Relaxed structures from a DFT study of Al in place of Hf paired with a vacancy of O at the 180° domain wall on (010) in polar orthorhombic (Pca21) HfO2

They can include metastable forms and reference structures, such as a clean host or a free molecule. Learned potentials proposed many of the starting structures, and made any amorphous part.

The defect with the wall at one place (AlHf55O111, charge +1), relaxed in r2SCAN+rVV10:
167
Lattice="5.0433 5.2312 0 -5.0433 5.2312 0 0.0001 0.0002 35.0619" pbc="T T T"
O -1.262 1.389 0.228
O -3.781 6.503 0.223
O 1.262 6.502 0.224
O -1.262 6.62 0.227
Hf -2.486 5.069 1.149
Hf 2.558 5.069 1.149
Hf 0.036 2.814 1.153
Hf 0.036 8.046 1.153
O -3.133 3.295 2.109
O 1.91 3.295 2.109
O -0.614 4.58 2.109
O -0.615 9.811 2.109
O -0.602 1.96 2.887
O -3.127 5.908 2.886
O 1.917 5.907 2.886
O -0.602 7.191 2.887
Hf 0.053 0.184 3.836
Hf 0.053 5.415 3.836
Hf -2.469 7.677 3.833
Hf 2.574 7.677 3.833
O -1.214 3.86 4.79
O -3.738 3.993 4.791
O 1.306 3.992 4.79
O -1.214 9.091 4.79
O 1.314 1.377 5.221
O -1.21 6.473 5.221
O 3.834 6.473 5.221
O 1.314 6.609 5.221
Hf 0.05 2.788 6.155
Hf -2.471 5.053 6.152
Hf 2.573 5.053 6.151
Hf 0.05 8.02 6.155
O -3.128 3.28 7.124
O 1.915 3.28 7.124
O -0.61 4.555 7.126
O -0.611 9.785 7.126
O -0.607 1.944 7.903
O -3.132 5.884 7.902
O 1.912 5.883 7.902
O -0.607 7.175 7.903
Hf 0.038 0.168 8.839
Hf 0.039 5.399 8.838
Hf -2.484 7.652 8.835
Hf 2.56 7.652 8.835
O 1.264 3.849 9.784
O -1.256 3.961 9.787
O 3.787 3.961 9.789
O 1.263 9.081 9.784
O 1.294 1.351 10.243
O -1.23 6.458 10.238
O 3.813 6.457 10.239
O 1.293 6.583 10.242
Hf -0.01 2.772 11.142
Hf -2.531 5.029 11.136
Hf 2.509 5.029 11.139
Hf -0.011 8.003 11.139
O -1.881 3.26 12.129
O 0.64 4.534 12.125
O -1.88 8.494 12.131
O 0.649 9.759 12.132
O 0.612 1.919 12.9
O -1.908 5.864 12.896
O 3.134 5.868 12.899
O 0.611 7.152 12.9
Hf -0.05 0.141 13.82
Hf -0.054 5.373 13.825
Hf -2.57 7.636 13.821
Hf 2.463 7.642 13.819
O 1.225 3.814 14.805
O -1.301 3.96 14.818
O 3.751 3.963 14.818
O 1.212 9.039 14.837
O -3.847 6.41 15.236
O 1.197 6.421 15.238
O -1.321 6.586 15.225
O 3.718 6.582 15.224
Hf -0.055 2.735 16.14
Hf 2.482 5.028 16.135
Hf -2.57 5.012 16.162
Hf -0.049 7.969 16.161
O -1.867 3.259 17.189
O 0.682 4.47 17.157
O -1.869 8.519 17.166
O 0.689 9.684 17.265
O 0.605 1.871 17.878
O -1.882 5.88 17.855
O 3.125 5.894 17.899
O 0.61 7.128 17.919
Hf -0.046 5.305 18.797
Hf -2.642 7.646 18.788
Hf -0.119 0.125 18.866
Hf 2.415 7.633 18.861
O -1.332 3.964 19.799
O 3.7 3.957 19.849
O 1.169 3.726 19.871
O -1.364 6.551 20.134
O -3.873 6.34 20.244
O 1.151 6.323 20.219
O 3.679 6.61 20.238
O 1.158 9.003 20.176
Hf -2.46 5.06 21.115
Hf -0.076 2.691 21.244
Hf -0.192 7.8 21.159
Hf 2.462 5.031 21.263
O -1.87 3.362 22.198
O 0.676 4.43 22.244
O -1.824 8.542 22.22
O -1.754 5.974 22.761
O 0.702 7.239 22.835
O 0.638 1.59 22.853
O 3.23 5.935 22.898
Hf -0.027 5.424 23.899
Hf -2.65 7.624 23.875
Hf 2.453 7.754 23.908
Al -0.344 0.515 24.124
O 1.256 3.826 24.83
O -1.275 4.11 24.84
O 3.869 4.246 24.859
O 1.278 9.049 24.876
O 1.113 1.209 25.221
O 1.193 6.459 25.21
O -1.348 6.72 25.17
O -1.347 1.538 25.252
Hf -2.608 5.108 26.21
Hf 2.498 5.118 26.23
Hf -0.048 8.104 26.191
Hf -0.029 2.858 26.27
O -1.85 3.374 27.197
O 3.161 3.352 27.154
O -4.377 4.576 27.216
O 0.67 4.595 27.181
O 0.68 1.965 27.915
O -1.846 5.986 27.878
O 3.213 5.981 27.896
O 0.678 7.202 27.878
Hf -0.019 0.215 28.922
Hf -0.03 5.459 28.893
Hf -2.538 7.722 28.899
Hf 2.491 7.727 28.897
O 1.23 3.89 29.836
O -1.291 4.049 29.844
O 3.752 4.043 29.837
O 1.23 9.117 29.854
O -1.287 1.424 30.26
O -3.799 6.511 30.265
O 1.235 6.508 30.253
O -1.284 6.655 30.253
Hf -0.029 2.833 31.226
Hf -2.55 5.092 31.229
Hf 2.487 5.095 31.223
Hf -0.031 8.059 31.233
O -1.892 3.318 32.176
O 3.149 3.318 32.17
O -4.413 4.6 32.175
O 0.631 4.601 32.174
O 0.64 1.981 32.947
O -1.874 5.933 32.946
O 3.164 5.93 32.946
O 0.643 7.209 32.947
Hf -0.01 0.209 33.911
Hf -0.009 5.438 33.914
Hf -2.532 7.695 33.908
Hf 2.514 7.694 33.909
O -1.232 3.888 34.832
O -3.756 4.006 34.834
O 1.287 4.006 34.835
O -1.233 9.119 34.83

The defect with the wall at one place (AlHf55O111, charge +1), relaxed in r2SCAN+rVV10:
167
Lattice="5.0433 5.2312 0 -5.0433 5.2312 0 0.0001 0.0002 35.0619" pbc="T T T"
O -1.233 1.35 0.233
O -3.753 6.455 0.23
O 1.29 6.456 0.228
O -1.233 6.582 0.232
Hf 0.071 2.771 1.132
Hf -2.449 5.028 1.129
Hf 2.592 5.027 1.126
Hf 0.072 8.001 1.129
O -3.103 3.261 2.12
O 1.942 3.258 2.118
O -0.579 4.533 2.115
O -0.588 9.757 2.122
O -0.552 1.918 2.89
O -3.073 5.866 2.889
O 1.969 5.862 2.886
O -0.55 7.15 2.89
Hf 0.11 0.14 3.81
Hf 0.114 5.372 3.815
Hf -2.403 7.64 3.808
Hf 2.631 7.635 3.811
O -1.164 3.812 4.795
O -3.691 3.962 4.807
O 1.362 3.958 4.808
O -1.152 9.038 4.826
O -1.136 6.419 5.228
O 3.907 6.408 5.226
O -3.657 6.58 5.214
O 1.381 6.585 5.215
Hf 0.116 2.733 6.129
Hf -2.422 5.026 6.125
Hf 2.63 5.011 6.152
Hf 0.11 7.968 6.151
O -0.622 4.469 7.146
O -3.114 3.286 7.156
O 1.928 3.258 7.178
O -0.628 9.683 7.254
O 1.942 5.879 7.845
O -0.544 1.869 7.868
O -3.065 5.892 7.889
O -0.549 7.126 7.909
Hf 0.106 5.304 8.786
Hf 2.702 7.644 8.779
Hf -4.864 5.355 8.856
Hf -2.354 7.632 8.851
O -3.639 3.956 9.839
O 1.392 3.963 9.789
O -1.109 3.725 9.861
O 1.424 6.549 10.124
O -1.091 6.322 10.208
O 3.933 6.338 10.234
O -3.619 6.608 10.228
O -1.098 9.001 10.166
Hf 2.52 5.058 11.105
Hf 0.253 7.798 11.15
Hf 0.136 2.69 11.234
Hf -2.402 5.029 11.253
O -3.158 3.308 12.209
O 1.931 3.36 12.187
O -0.615 4.429 12.234
O -0.577 1.589 12.843
O 1.815 5.972 12.751
O -0.641 7.238 12.826
O -3.169 5.933 12.888
Hf 0.088 5.422 13.89
Hf 2.71 7.622 13.865
Hf -2.393 7.752 13.898
Al 0.404 0.514 14.114
O -1.197 3.824 14.821
O 1.335 4.108 14.831
O -3.811 4.245 14.85
O -1.22 9.045 14.869
O -1.053 1.206 15.21
O 1.407 1.537 15.243
O -1.133 6.457 15.2
O 1.408 6.719 15.16
Hf -2.439 5.116 16.221
Hf 2.667 5.106 16.201
Hf 0.108 8.102 16.182
Hf 0.089 2.856 16.261
O -3.101 3.35 17.145
O 1.908 3.373 17.189
O -0.611 4.593 17.172
O -0.608 9.805 17.207
O -0.621 1.963 17.905
O -3.154 5.98 17.886
O 1.905 5.984 17.869
O -0.619 7.2 17.869
Hf 0.079 0.213 18.912
Hf 0.089 5.457 18.884
Hf -2.431 7.725 18.887
Hf 2.597 7.72 18.889
O -1.17 3.888 19.827
O -3.692 4.041 19.828
O 1.351 4.048 19.835
O -1.171 9.115 19.845
O -1.175 6.506 20.243
O 1.343 6.653 20.244
O -1.185 1.278 20.256
O 1.346 1.423 20.251
Hf 0.089 2.831 21.217
Hf -2.427 5.093 21.214
Hf 2.609 5.09 21.22
Hf 0.091 8.057 21.224
O -3.089 3.316 22.161
O 1.951 3.316 22.166
O -0.572 4.599 22.164
O -0.57 9.829 22.166
O -0.58 1.979 22.937
O -3.104 5.928 22.937
O 1.934 5.931 22.936
O -0.584 7.208 22.938
Hf 0.07 0.207 23.902
Hf 0.068 5.436 23.904
Hf -2.454 7.692 23.9
Hf 2.591 7.693 23.898
O 1.292 3.887 24.822
O -1.228 4.004 24.825
O 3.816 4.004 24.825
O 1.292 9.117 24.821
O -1.202 1.27 25.275
O 1.322 1.387 25.28
O -1.202 6.501 25.277
O 1.322 6.619 25.279
Hf 0.023 2.813 26.206
Hf -2.498 5.067 26.202
Hf 2.545 5.067 26.201
Hf 0.024 8.044 26.205
O -1.851 3.294 27.161
O -4.369 4.578 27.161
O 0.674 4.578 27.162
O -1.85 8.525 27.161
O 0.662 1.959 27.94
O -1.857 5.906 27.938
O 3.187 5.906 27.938
O 0.662 7.19 27.939
Hf 0.007 0.182 28.888
Hf 0.007 5.414 28.888
Hf -2.514 7.676 28.885
Hf 2.529 7.675 28.885
O 1.274 3.858 29.842
O -1.245 3.991 29.843
O 3.798 3.991 29.843
O 1.274 9.09 29.842
O -1.254 1.376 30.273
O -3.774 6.471 30.273
O 1.27 6.471 30.273
O -1.254 6.607 30.273
Hf 0.01 2.787 31.207
Hf -2.513 5.052 31.203
Hf 2.531 5.052 31.204
Hf 0.01 8.018 31.207
O -1.855 3.278 32.176
O -4.373 4.553 32.178
O 0.67 4.553 32.178
O -1.855 8.51 32.176
O 0.667 1.942 32.955
O -1.852 5.882 32.954
O 3.192 5.882 32.954
O 0.667 7.173 32.955
Hf 0.022 0.167 33.891
Hf 0.021 5.397 33.891
Hf -2.5 7.65 33.887
Hf 2.544 7.65 33.887
O -1.203 3.848 34.835
O -3.727 3.96 34.841
O 1.316 3.959 34.839
O -1.202 9.08 34.836

The defect with the wall at one place (AlHf55O111, charge +1), relaxed in r2SCAN+rVV10:
167
Lattice="5.0433 5.2312 0 -5.0433 5.2312 0 0.0001 0.0002 35.0619" pbc="T T T"
O -1.278 1.371 0.231
O -3.797 6.48 0.227
O 1.246 6.48 0.227
O -1.278 6.602 0.231
Hf 0.022 2.794 1.143
Hf -2.499 5.049 1.14
Hf 2.544 5.05 1.139
Hf 0.022 8.025 1.143
O -3.148 3.277 2.113
O 1.895 3.277 2.113
O -0.63 4.557 2.114
O -0.63 9.789 2.113
O -0.611 1.942 2.891
O -3.136 5.885 2.89
O 1.908 5.885 2.89
O -0.611 7.174 2.891
Hf 0.044 0.165 3.827
Hf 0.044 5.396 3.826
Hf -2.479 7.657 3.822
Hf 2.565 7.656 3.823
O -1.228 3.84 4.796
O -3.751 3.972 4.795
O 1.292 3.973 4.795
O -1.229 9.072 4.793
O 1.308 1.358 5.225
O -1.216 6.451 5.223
O 3.828 6.452 5.225
O 1.308 6.591 5.226
Hf 0.041 2.768 6.147
Hf -2.48 5.035 6.141
Hf 2.562 5.035 6.144
Hf 0.038 7.999 6.144
O -3.146 3.268 7.135
O 1.907 3.261 7.128
O -0.623 4.531 7.132
O -0.623 9.764 7.128
O -0.615 1.927 7.907
O -3.137 5.862 7.906
O 1.906 5.865 7.909
O -0.612 7.157 7.904
Hf 0.036 0.147 8.825
Hf 0.032 5.38 8.831
Hf -2.487 7.63 8.829
Hf 2.549 7.636 8.827
O 1.261 3.83 9.78
O -1.263 3.939 9.795
O 3.789 3.941 9.793
O 1.25 9.064 9.809
O -1.231 6.437 10.24
O 3.811 6.435 10.236
O -3.755 6.557 10.25
O 1.289 6.566 10.253
Hf -0.025 2.741 11.123
Hf -2.537 5.006 11.144
Hf 2.511 5.016 11.119
Hf -0.016 7.981 11.145
O 0.669 4.495 12.115
O -1.88 8.493 12.127
O -1.878 3.238 12.15
O 0.675 9.706 12.22
O 0.59 1.889 12.887
O -1.901 5.859 12.867
O 3.112 5.875 12.903
O 0.596 7.147 12.927
Hf -0.035 5.309 13.783
Hf -2.631 7.64 13.776
Hf 2.427 7.624 13.845
Hf -0.106 0.129 13.853
O 1.182 3.736 14.847
O 3.71 3.949 14.824
O -1.318 3.953 14.776
O -1.346 6.544 15.125
O 1.168 9.013 15.149
O -3.857 6.347 15.235
O 1.166 6.33 15.207
O 3.694 6.6 15.227
Hf -2.446 5.056 16.095
Hf -0.178 7.804 16.137
Hf -0.064 2.693 16.223
Hf 2.472 5.028 16.243
O -1.867 3.355 17.175
O 0.678 4.434 17.221
O -1.821 8.534 17.195
O 0.633 1.597 17.84
O -1.764 5.964 17.751
O 0.699 7.243 17.82
O 3.227 5.93 17.885
Hf -0.026 5.422 18.881
Hf -2.647 7.622 18.856
Hf 2.456 7.752 18.889
Al -0.342 0.515 19.107
O 1.259 3.825 19.811
O -1.272 4.107 19.823
O 3.873 4.245 19.842
O 1.283 9.046 19.861
O 1.116 1.206 20.203
O -1.346 1.537 20.236
O 1.195 6.457 20.191
O -1.346 6.719 20.153
Hf -2.605 5.107 21.192
Hf 2.501 5.117 21.212
Hf -0.045 8.102 21.174
Hf -0.027 2.857 21.253
O 3.164 3.352 22.137
O -1.844 3.375 22.182
O -4.372 4.573 22.201
O 0.674 4.592 22.164
O 0.682 1.962 22.896
O -1.844 5.986 22.859
O 3.215 5.981 22.876
O 0.68 7.199 22.859
Hf -0.02 0.213 23.903
Hf -0.032 5.456 23.875
Hf -2.539 7.722 23.881
Hf 2.489 7.727 23.878
O 1.227 3.884 24.824
O 3.749 4.046 24.825
O -1.294 4.053 24.832
O 1.228 9.111 24.842
O -1.288 1.43 25.239
O -3.799 6.504 25.244
O 1.234 6.5 25.231
O -1.284 6.661 25.232
Hf -0.028 2.829 26.212
Hf -2.549 5.095 26.215
Hf 2.487 5.097 26.209
Hf -0.03 8.054 26.219
O -1.867 3.333 27.182
O 3.172 3.333 27.176
O -4.39 4.583 27.181
O 0.655 4.584 27.178
O 0.656 1.961 27.911
O 3.179 5.947 27.911
O -1.858 5.951 27.91
O 0.659 7.19 27.912
Hf -0.029 0.2 28.895
Hf -0.028 5.43 28.898
Hf -2.55 7.703 28.892
Hf 2.496 7.702 28.894
O 1.23 3.872 29.845
O -1.29 4.022 29.846
O 3.753 4.021 29.844
O 1.23 9.103 29.844
O -1.292 1.402 30.266
O -3.812 6.49 30.264
O 1.231 6.49 30.265
O -1.292 6.633 30.265
Hf -0.034 2.809 31.22
Hf -2.557 5.074 31.216
Hf 2.487 5.074 31.216
Hf -0.034 8.04 31.219
O -1.899 3.299 32.176
O 3.144 3.299 32.176
O 0.626 4.578 32.178
O 0.625 9.809 32.177
O 0.628 1.961 32.952
O -1.891 5.908 32.951
O 3.152 5.908 32.951
O 0.628 7.193 32.952
Hf -0.022 0.188 33.902
Hf -0.022 5.419 33.902
Hf -2.543 7.674 33.899
Hf 2.5 7.674 33.898
O -1.248 3.87 34.835
O -3.771 3.983 34.838
O 1.272 3.983 34.838
O -1.248 9.101 34.835

The defect with the wall at one place (AlHf55O111, charge +1), relaxed in r2SCAN+rVV10:
167
Lattice="5.0433 5.2312 0 -5.0433 5.2312 0 0.0001 0.0002 35.0619" pbc="T T T"
O -1.271 1.365 0.225
O -3.79 6.481 0.22
O 1.254 6.481 0.22
O -1.271 6.597 0.225
Hf -2.501 5.047 1.145
Hf 2.543 5.047 1.145
Hf 0.021 2.787 1.15
Hf 0.021 8.019 1.151
O 1.884 3.273 2.115
O -0.643 4.547 2.116
O 1.884 8.504 2.115
O -0.642 9.779 2.116
O -0.633 1.933 2.89
O -3.16 5.877 2.887
O 1.883 5.877 2.888
O -0.633 7.164 2.89
Hf 0.017 0.153 3.836
Hf 0.018 5.385 3.836
Hf -2.506 7.646 3.83
Hf 2.538 7.646 3.831
O -1.26 3.822 4.807
O -3.784 3.963 4.806
O 1.259 3.964 4.805
O -1.26 9.054 4.805
O 1.272 1.353 5.224
O -1.253 6.429 5.223
O 3.791 6.429 5.223
O 1.272 6.585 5.226
Hf -0.005 2.746 6.164
Hf -2.525 5.024 6.158
Hf 2.517 5.024 6.159
Hf -0.008 7.978 6.162
O 1.826 3.26 7.156
O -0.704 4.494 7.165
O 1.818 8.497 7.166
O -0.703 9.727 7.161
O -0.696 1.883 7.895
O -3.221 5.858 7.894
O 1.82 5.858 7.898
O -0.694 7.119 7.894
Hf -0.016 0.116 8.847
Hf -2.543 7.619 8.842
Hf 2.496 7.617 8.841
Hf -0.024 5.351 8.852
O -1.306 3.779 9.834
O 1.214 3.934 9.828
O -1.299 9.02 9.832
O 1.227 9.168 9.86
O 1.242 1.325 10.245
O -1.288 6.394 10.242
O 3.764 6.396 10.245
O 1.245 6.566 10.261
Hf -0.044 2.706 11.169
Hf -2.562 5.002 11.18
Hf 2.491 4.998 11.17
Hf -0.044 7.956 11.191
O -0.725 4.462 12.148
O 1.784 3.231 12.156
O 4.32 4.486 12.178
O 1.754 8.493 12.279
O -3.26 5.817 12.931
O 1.828 5.822 12.932
O -0.725 7.081 12.904
O -0.732 1.865 12.959
Hf -0.025 5.29 13.816
Hf -2.603 7.61 13.834
Hf -0.057 0.089 13.894
Hf 2.485 7.595 13.907
O 1.153 3.781 14.824
O -1.361 3.881 14.81
O 3.685 3.862 14.784
O -1.298 6.37 15.197
O 1.165 6.549 15.248
O 1.1 9.145 15.204
O 1.252 1.299 15.272
O 3.701 6.349 15.311
Hf -0.221 7.854 16.132
Hf -2.466 5.046 16.205
Hf 2.314 4.979 16.203
Hf -0.11 2.579 16.268
O -1.996 3.228 17.145
O 3.054 3.3 17.13
O 0.411 4.385 17.121
O 0.294 1.218 17.765
O -1.817 5.968 17.879
O 2.302 5.882 17.994
O 0.376 7.508 17.996
Hf 0.176 5.508 18.811
Hf 2.512 7.742 18.923
Hf -2.287 7.754 18.979
Al 0.118 0.304 19.313
O -3.702 4.051 19.737
O 1.381 3.893 19.772
O -1.131 4.076 19.773
O 3.937 4.153 19.771
O -1.14 1.407 20.157
O -3.664 6.596 20.198
O 1.343 6.626 20.319
O -1.114 6.66 20.255
Hf 0.085 2.883 21.173
Hf -2.389 5.14 21.16
Hf 2.6 5.147 21.173
Hf 0.107 8.138 21.224
O -1.8 3.351 22.102
O 0.74 4.636 22.125
O -4.28 4.663 22.122
O -1.782 8.595 22.105
O 0.737 2.014 22.88
O -1.775 5.986 22.883
O 3.268 5.991 22.865
O 0.723 7.258 22.918
Hf 0.066 0.248 23.873
Hf 0.062 5.472 23.877
Hf -2.46 7.742 23.863
Hf 2.585 7.747 23.873
O -3.731 3.915 24.808
O 1.31 3.91 24.808
O -1.21 4.061 24.803
O 3.834 4.063 24.799
O -1.198 1.442 25.219
O -3.717 6.531 25.222
O 1.33 6.528 25.229
O -1.201 6.672 25.227
Hf 0.05 2.846 26.203
Hf -2.474 5.113 26.198
Hf 2.571 5.109 26.196
Hf 0.049 8.077 26.2
O -1.802 3.345 27.159
O -4.321 4.604 27.16
O 0.723 4.602 27.162
O -1.801 8.576 27.16
O 0.716 1.972 27.896
O -1.804 5.964 27.899
O 3.241 5.966 27.895
O 0.713 7.204 27.897
Hf 0.023 0.209 28.887
Hf 0.023 5.441 28.887
Hf -2.496 7.716 28.883
Hf 2.546 7.716 28.882
O 1.272 3.88 29.832
O -1.247 4.033 29.833
O 3.796 4.033 29.833
O 1.272 9.111 29.832
O -1.247 1.41 30.251
O -3.766 6.5 30.251
O 1.278 6.5 30.251
O -1.246 6.641 30.253
Hf 0.003 2.817 31.215
Hf -2.52 5.079 31.209
Hf 2.523 5.08 31.21
Hf 0.003 8.049 31.215
O -1.87 3.301 32.167
O 3.173 3.301 32.167
O -4.386 4.585 32.169
O 0.657 4.585 32.169
O 0.649 1.961 32.942
O -1.867 5.914 32.942
O 3.176 5.915 32.941
O 0.65 7.192 32.942
Hf -0.008 0.186 33.901
Hf -0.008 5.418 33.901
Hf -2.529 7.676 33.895
Hf 2.514 7.676 33.895
O -1.239 3.869 34.832
O -3.764 3.981 34.837
O 1.279 3.981 34.837
O -1.239 9.1 34.832

The defect with the wall at one place (AlHf55O111, charge +1), relaxed in r2SCAN+rVV10:
167
Lattice="5.0433 5.2312 0 -5.0433 5.2312 0 0.0001 0.0002 35.0619" pbc="T T T"
O -1.224 1.372 0.225
O -3.744 6.484 0.221
O 1.3 6.484 0.221
O -1.224 6.604 0.224
Hf 0.074 2.795 1.143
Hf -2.447 5.052 1.139
Hf 2.596 5.052 1.139
Hf 0.074 8.027 1.143
O -3.1 3.281 2.113
O 1.944 3.28 2.112
O -0.582 4.557 2.113
O -0.582 9.788 2.113
O -0.563 1.941 2.886
O -3.088 5.888 2.885
O 1.955 5.888 2.885
O -0.563 7.172 2.886
Hf 0.096 0.164 3.828
Hf 0.095 5.395 3.827
Hf -2.427 7.658 3.824
Hf 2.616 7.659 3.824
O -1.176 3.834 4.801
O -3.699 3.978 4.804
O 1.344 3.977 4.801
O -1.175 9.066 4.802
O -1.165 1.211 5.22
O -1.165 6.444 5.219
O -3.685 6.598 5.221
O 1.358 6.598 5.219
Hf 2.608 5.037 6.149
Hf 0.086 2.763 6.155
Hf -2.432 5.038 6.152
Hf 0.087 7.994 6.153
O -3.126 3.282 7.161
O 1.92 3.279 7.159
O -0.601 4.514 7.155
O -0.611 9.739 7.163
O -0.587 1.902 7.889
O -3.108 5.883 7.889
O 1.934 5.879 7.886
O -0.585 7.135 7.89
Hf 0.097 0.136 8.834
Hf 0.1 5.368 8.839
Hf -2.417 7.644 8.832
Hf 2.616 7.639 8.835
O -1.177 3.805 9.824
O -3.705 3.968 9.837
O 1.348 3.964 9.837
O -1.165 9.03 9.856
O -1.15 6.414 10.246
O 3.894 6.403 10.245
O -3.671 6.584 10.232
O 1.368 6.588 10.233
Hf 0.099 2.731 11.161
Hf -2.438 5.027 11.156
Hf 2.614 5.011 11.181
Hf 0.094 7.964 11.183
O -3.13 3.282 12.181
O 1.908 3.256 12.204
O -0.64 4.468 12.172
O -0.647 9.682 12.279
O -0.574 1.867 12.897
O -3.097 5.891 12.916
O 1.913 5.876 12.872
O -0.578 7.125 12.937
Hf 0.079 5.296 13.82
Hf 2.67 7.64 13.812
Hf -4.899 5.354 13.889
Hf -2.39 7.628 13.882
O 1.365 3.956 14.816
O -1.141 3.721 14.885
O -3.673 3.946 14.853
O -1.126 6.329 15.233
O 1.389 6.537 15.162
O -1.126 9.008 15.192
O 3.895 6.334 15.273
O -3.655 6.595 15.263
Hf 2.486 5.049 16.149
Hf 0.218 7.797 16.168
Hf 0.092 2.671 16.283
Hf -2.428 5.023 16.273
O -3.155 3.28 17.191
O 1.926 3.32 17.189
O -0.6 4.453 17.225
O 1.81 5.964 17.819
O -0.608 1.608 17.909
O -3.192 5.896 17.937
O -0.654 7.218 17.865
Hf 0.059 5.431 18.909
Hf -2.459 7.697 18.903
Hf 2.614 7.671 18.929
Al 0.17 0.366 19.183
O 3.887 4.166 19.623
O -3.74 3.94 19.803
O 1.315 3.91 19.805
O -1.215 4.003 19.801
O -1.193 6.537 20.235
O 1.334 6.64 20.212
O -1.166 1.333 20.308
O 1.3 1.393 20.256
Hf 0.044 2.862 21.23
Hf -2.489 5.089 21.195
Hf 2.595 5.119 21.169
Hf 0.047 8.116 21.164
O 3.21 3.333 22.051
O -4.364 4.631 22.137
O 0.699 4.642 22.124
O -1.829 3.347 22.15
O 0.693 2.003 22.919
O 3.204 5.948 22.912
O -1.838 5.969 22.895
O 0.69 7.241 22.872
Hf 0.027 0.229 23.892
Hf 0.026 5.465 23.867
Hf -2.487 7.73 23.864
Hf 2.544 7.719 23.882
O -3.76 3.901 24.815
O 1.286 3.903 24.808
O -1.234 4.049 24.813
O 3.805 4.04 24.8
O -1.226 1.427 25.241
O -3.738 6.524 25.233
O 1.291 6.516 25.226
O -1.228 6.667 25.226
Hf 0.032 2.839 26.202
Hf -2.491 5.104 26.199
Hf 2.546 5.101 26.198
Hf 0.027 8.065 26.206
O -1.815 3.34 27.165
O -4.337 4.596 27.161
O 0.709 4.594 27.164
O -1.817 8.571 27.162
O 0.708 1.97 27.902
O -1.807 5.957 27.899
O 3.229 5.953 27.902
O 0.71 7.2 27.901
Hf 0.025 0.207 28.886
Hf 0.026 5.438 28.889
Hf -2.495 7.709 28.884
Hf 2.55 7.709 28.884
O 1.283 3.879 29.834
O -1.237 4.028 29.835
O 3.806 4.027 29.834
O 1.283 9.11 29.833
O -1.237 1.408 30.255
O -3.756 6.496 30.253
O 1.286 6.497 30.255
O -1.237 6.639 30.254
Hf 0.02 2.815 31.213
Hf -2.503 5.079 31.209
Hf 2.541 5.08 31.21
Hf 0.02 8.046 31.213
O -1.845 3.303 32.168
O -4.363 4.583 32.169
O 0.681 4.583 32.17
O -1.845 8.535 32.168
O 0.683 1.964 32.943
O -1.835 5.914 32.942
O 3.208 5.914 32.942
O 0.682 7.196 32.943
Hf 0.031 0.191 33.899
Hf 0.032 5.422 33.899
Hf -2.49 7.678 33.894
Hf 2.553 7.678 33.894
O -1.194 3.873 34.83
O -3.718 3.987 34.834
O 1.325 3.987 34.834
O -1.194 9.104 34.83
